Relaxed structures from a DFT study of the etch step (*O)(*Si)(*SiH)SiH + HCl(g) → (*Si)(*SiH)SiHCl + *OH (HCl breaking the Si-O back bond; O inserted in one of its back bonds) on Si(100)-(2×1), with one H on each dimer atom

They can include metastable forms, forms that only their symmetry keeps from distorting, and reference structures, such as a clean host or a free molecule. Many lattices were held, and may come from another functional. Learned potentials proposed many of the starting structures, and made any amorphous part.

A slab (1 Cl, 25 H, 1 O and 56 Si atoms), relaxed in r2SCAN+rVV10 with the first 32 atoms held:
83
Lattice="10.8715 0 0 0 10.8715 0 0 0 25" pbc="T T F"
H 0.806 0.806 6.005
H 6.239 0.804 6
H 1.912 1.912 6.005
H 7.35 1.914 6
H 3.524 3.524 6.005
H 8.957 3.522 6
H 4.63 4.63 6.005
H 10.068 4.632 6
H 0.804 6.239 6
H 6.242 6.242 6.005
H 7.348 7.348 6.005
H 1.914 7.35 6
H 3.522 8.957 6
H 8.959 8.959 6.005
H 4.632 10.068 6
H 10.066 10.066 6.005
Si 0 0 6.928
Si 5.436 0 6.928
Si 2.718 2.718 6.928
Si 8.154 2.718 6.928
Si 0 5.436 6.928
Si 5.436 5.436 6.928
Si 2.718 8.154 6.928
Si 8.154 8.154 6.928
Si 4.077 1.359 8.287
Si 9.513 1.359 8.287
Si 1.359 4.077 8.287
Si 6.795 4.077 8.287
Si 4.077 6.795 8.287
Si 9.513 6.795 8.287
Si 1.359 9.513 8.287
Si 6.795 9.513 8.287
Si 8.126 0.024 9.639
Si 5.448 2.697 9.642
Si 10.859 2.737 9.641
Si 8.178 5.413 9.629
Si 2.697 5.456 9.644
Si 0.031 8.118 9.637
Si 5.409 8.182 9.644
Si 2.736 10.862 9.656
Si 4.076 4.082 10.928
Si 6.804 6.797 10.899
Si 9.519 9.505 10.889
Si 1.373 1.39 10.952
Si 6.775 1.353 11.075
Si 9.509 4.068 11.056
Si 1.361 6.78 11.089
Si 4.07 9.515 11.093
Si 5.469 5.426 12.213
Si 8.153 8.164 12.211
Si 0.011 10.846 12.204
Si 2.718 2.776 12.303
Si 8.157 2.703 12.444
Si 5.412 0.017 12.503
Si 10.842 5.428 12.47
Si 2.719 8.139 12.491
Si 9.527 1.201 13.656
Si 6.765 4.147 13.698
Si 4.222 6.732 13.69
Si 9.436 6.885 13.699
Si 6.867 9.437 13.704
Si 1.289 9.585 13.718
Si 3.994 1.472 13.778
Si 1.258 3.925 13.779
Si 0.377 2.09 14.918
Si 7.674 5.943 14.924
Si 5.985 7.653 14.919
Si 10.367 8.658 14.931
Si 8.64 10.331 14.928
Si 2.184 0.502 14.96
Si 5.059 3.201 14.997
O 2.013 4.689 15.059
Si 3.609 5.098 15.248
H 10.823 2.506 16.285
H 5.565 2.74 16.323
H 8.054 5.563 16.316
H 5.577 8.017 16.307
H 10.739 8.27 16.323
H 8.275 10.754 16.311
H 2.533 0.104 16.353
H 3.743 5.643 16.624
H 1.878 3.756 17.037
Cl 2.446 3.105 17.993

A slab (1 Cl, 25 H, 1 O and 56 Si atoms), relaxed in r2SCAN+rVV10 with the first 32 atoms held:
83
Lattice="10.8715 0 0 0 10.8715 0 0 0 25" pbc="T T F"
H 0.806 0.806 6.005
H 6.239 0.804 6
H 1.912 1.912 6.005
H 7.35 1.914 6
H 3.524 3.524 6.005
H 8.957 3.522 6
H 4.63 4.63 6.005
H 10.068 4.632 6
H 0.804 6.239 6
H 6.242 6.242 6.005
H 7.348 7.348 6.005
H 1.914 7.35 6
H 3.522 8.957 6
H 8.959 8.959 6.005
H 4.632 10.068 6
H 10.066 10.066 6.005
Si 0 0 6.928
Si 5.436 0 6.928
Si 2.718 2.718 6.928
Si 8.154 2.718 6.928
Si 0 5.436 6.928
Si 5.436 5.436 6.928
Si 2.718 8.154 6.928
Si 8.154 8.154 6.928
Si 4.077 1.359 8.287
Si 9.513 1.359 8.287
Si 1.359 4.077 8.287
Si 6.795 4.077 8.287
Si 4.077 6.795 8.287
Si 9.513 6.795 8.287
Si 1.359 9.513 8.287
Si 6.795 9.513 8.287
Si 8.129 0.026 9.638
Si 5.454 2.706 9.644
Si 10.858 2.732 9.634
Si 8.145 5.426 9.623
Si 2.702 5.458 9.642
Si 0.042 8.122 9.639
Si 5.408 8.175 9.652
Si 2.744 10.844 9.666
Si 1.381 1.386 10.944
Si 4.096 4.107 10.933
Si 6.783 6.796 10.936
Si 9.533 9.516 10.885
Si 9.462 4.056 11.006
Si 6.779 1.359 11.072
Si 1.374 6.781 11.09
Si 4.068 9.481 11.119
Si 8.169 8.177 12.199
Si 0.026 10.853 12.214
Si 2.747 2.774 12.272
Si 5.45 5.431 12.293
Si 10.786 5.419 12.368
Si 5.422 0.015 12.482
Si 8.161 2.704 12.454
Si 2.74 8.089 12.563
Si 1.229 3.946 13.628
Si 9.575 1.241 13.678
Si 6.776 4.135 13.736
Si 9.455 6.881 13.668
Si 6.922 9.494 13.677
Si 1.3 9.579 13.726
Si 4.001 1.459 13.753
Si 4.266 6.733 13.856
O 1.965 4.988 14.727
Si 2.201 0.508 14.946
Si 0.45 2.151 14.905
Si 7.707 5.967 14.92
Si 6.079 7.737 14.917
Si 10.377 8.65 14.92
Si 8.684 10.36 14.926
Si 5.108 3.086 15.04
H 1.475 5.123 15.551
Si 4.157 5.165 15.66
H 2.56 0.145 16.347
H 5.702 2.499 16.279
H 0.075 2.618 16.275
H 8.117 5.609 16.309
H 5.717 8.117 16.314
H 10.741 8.246 16.31
H 8.297 10.749 16.313
H 5.41 5.574 16.389
Cl 2.917 5.324 17.358

A slab (1 Cl, 25 H, 1 O and 56 Si atoms), relaxed in r2SCAN+rVV10 with the first 32 atoms held:
83
Lattice="10.8715 0 0 0 10.8715 0 0 0 25" pbc="T T F"
H 0.806 0.806 6.005
H 6.239 0.804 6
H 1.912 1.912 6.005
H 7.35 1.914 6
H 3.524 3.524 6.005
H 8.957 3.522 6
H 4.63 4.63 6.005
H 10.068 4.632 6
H 0.804 6.239 6
H 6.242 6.242 6.005
H 7.348 7.348 6.005
H 1.914 7.35 6
H 3.522 8.957 6
H 8.959 8.959 6.005
H 4.632 10.068 6
H 10.066 10.066 6.005
Si 0 0 6.928
Si 5.436 0 6.928
Si 2.718 2.718 6.928
Si 8.154 2.718 6.928
Si 0 5.436 6.928
Si 5.436 5.436 6.928
Si 2.718 8.154 6.928
Si 8.154 8.154 6.928
Si 4.077 1.359 8.287
Si 9.513 1.359 8.287
Si 1.359 4.077 8.287
Si 6.795 4.077 8.287
Si 4.077 6.795 8.287
Si 9.513 6.795 8.287
Si 1.359 9.513 8.287
Si 6.795 9.513 8.287
Si 8.126 0.024 9.639
Si 5.448 2.697 9.643
Si 10.858 2.737 9.641
Si 8.178 5.413 9.629
Si 2.696 5.457 9.644
Si 0.031 8.118 9.637
Si 5.409 8.182 9.644
Si 2.736 10.863 9.657
Si 4.075 4.083 10.928
Si 6.803 6.797 10.899
Si 9.519 9.505 10.89
Si 1.373 1.391 10.952
Si 6.774 1.353 11.075
Si 9.506 4.067 11.056
Si 1.36 6.781 11.089
Si 4.068 9.515 11.092
Si 5.469 5.426 12.214
Si 8.153 8.164 12.211
Si 0.012 10.846 12.205
Si 2.715 2.779 12.304
Si 8.155 2.703 12.447
Si 5.411 0.017 12.502
Si 10.839 5.428 12.468
Si 2.719 8.14 12.492
Si 9.528 1.202 13.656
Si 6.763 4.147 13.701
Si 4.223 6.732 13.69
Si 9.435 6.885 13.699
Si 6.867 9.438 13.703
Si 1.288 9.585 13.722
Si 3.991 1.472 13.775
Si 1.253 3.928 13.78
Si 0.376 2.092 14.92
Si 7.674 5.943 14.926
Si 5.985 7.654 14.919
Si 10.365 8.657 14.933
Si 8.64 10.332 14.928
Si 2.182 0.506 14.96
Si 5.051 3.202 14.996
O 2.003 4.704 15.058
Si 3.603 5.1 15.246
H 10.818 2.499 16.288
H 5.546 2.742 16.326
H 8.056 5.564 16.317
H 5.576 8.018 16.306
H 10.736 8.268 16.325
H 8.275 10.754 16.31
H 2.535 0.122 16.356
H 3.743 5.644 16.622
H 1.685 4.061 17.04
Cl 2.041 3.552 18.169

A slab (1 Cl, 25 H, 1 O and 56 Si atoms), relaxed in r2SCAN+rVV10 with the first 32 atoms held:
83
Lattice="10.8715 0 0 0 10.8715 0 0 0 25" pbc="T T F"
H 0.806 0.806 6.006
H 6.239 0.804 6
H 1.912 1.912 6.006
H 7.35 1.914 6
H 3.524 3.524 6.006
H 8.957 3.522 6
H 4.63 4.63 6.006
H 10.068 4.632 6
H 0.804 6.239 6
H 6.242 6.242 6.006
H 7.348 7.348 6.006
H 1.914 7.35 6
H 3.522 8.957 6
H 8.959 8.959 6.006
H 4.632 10.068 6
H 10.066 10.066 6.006
Si 0 0 6.928
Si 5.436 0 6.928
Si 2.718 2.718 6.928
Si 8.154 2.718 6.928
Si 0 5.436 6.928
Si 5.436 5.436 6.928
Si 2.718 8.154 6.928
Si 8.154 8.154 6.928
Si 4.077 1.359 8.287
Si 9.513 1.359 8.287
Si 1.359 4.077 8.287
Si 6.795 4.077 8.287
Si 4.077 6.795 8.287
Si 9.513 6.795 8.287
Si 1.359 9.513 8.287
Si 6.795 9.513 8.287
Si 8.13 0.026 9.638
Si 5.454 2.706 9.644
Si 10.858 2.733 9.635
Si 8.147 5.426 9.623
Si 2.702 5.458 9.643
Si 0.042 8.122 9.639
Si 5.409 8.176 9.652
Si 2.744 10.845 9.666
Si 1.38 1.386 10.946
Si 4.095 4.105 10.934
Si 6.784 6.795 10.934
Si 9.533 9.515 10.886
Si 9.464 4.057 11.009
Si 6.779 1.359 11.073
Si 1.374 6.781 11.091
Si 4.069 9.482 11.118
Si 8.169 8.175 12.199
Si 0.024 10.853 12.216
Si 2.745 2.773 12.275
Si 5.45 5.431 12.291
Si 10.789 5.419 12.374
Si 5.421 0.015 12.483
Si 8.16 2.705 12.456
Si 2.739 8.091 12.56
Si 1.229 3.941 13.636
Si 9.571 1.238 13.679
Si 6.772 4.134 13.738
Si 9.452 6.878 13.671
Si 6.92 9.492 13.677
Si 1.298 9.577 13.727
Si 3.999 1.456 13.756
Si 4.265 6.736 13.849
O 1.963 4.969 14.752
Si 2.199 0.504 14.948
Si 0.445 2.144 14.908
Si 7.703 5.965 14.921
Si 6.076 7.735 14.918
Si 10.374 8.649 14.921
Si 8.68 10.357 14.927
Si 5.1 3.088 15.041
H 1.474 5.094 15.578
Si 4.148 5.171 15.651
H 2.558 0.141 16.35
H 5.694 2.506 16.283
H 0.07 2.612 16.277
H 8.116 5.607 16.31
H 5.714 8.118 16.314
H 10.74 8.247 16.312
H 8.292 10.748 16.314
H 5.414 5.565 16.368
Cl 2.928 5.377 17.358
